Relaxed structures from a DFT study of a free-standing (11-20) film of 10 cation layers cut from wurtzite (P63mc) AlN; bare

They can include metastable forms, forms that only their symmetry keeps from distorting, and reference structures, such as a clean host or a free molecule. Many lattices were held, and may come from another functional. Learned potentials proposed many of the starting structures, and made any amorphous part.

A film (20 Al and 20 N atoms), relaxed in r2SCAN+rVV10:
40
Lattice="4.9695 0 0 0 5.3723 0 0 0 27.9" pbc="T T F"
N 1.862 1.772 6.982
N 4.346 3.569 6.982
Al 0.095 1.934 7.155
Al 2.579 3.407 7.155
Al 2.478 0.867 8.473
N 4.373 0.881 8.515
N 1.888 4.46 8.515
Al 4.962 4.474 8.473
Al 0.003 1.78 10.084
N 1.903 1.766 10.067
Al 2.488 3.561 10.084
N 4.387 3.575 10.067
Al 2.488 0.879 11.619
N 4.385 0.88 11.625
Al 0.004 4.462 11.619
N 1.9 4.461 11.625
Al 0.005 1.776 13.176
N 1.901 1.774 13.174
Al 2.489 3.565 13.176
N 4.386 3.567 13.174
Al 2.49 0.879 14.724
N 4.386 0.881 14.726
Al 0.005 4.462 14.724
N 1.901 4.46 14.726
Al 0.004 1.776 16.28
N 1.9 1.775 16.274
Al 2.488 3.565 16.28
N 4.385 3.566 16.274
Al 2.488 0.875 17.816
N 4.388 0.889 17.833
Al 0.003 4.466 17.816
N 1.903 4.452 17.833
N 1.888 1.774 19.385
Al 4.963 1.788 19.427
Al 2.478 3.553 19.427
N 4.373 3.567 19.385
Al 2.58 0.72 20.745
Al 0.095 4.62 20.745
N 4.347 0.883 20.918
N 1.862 4.458 20.918
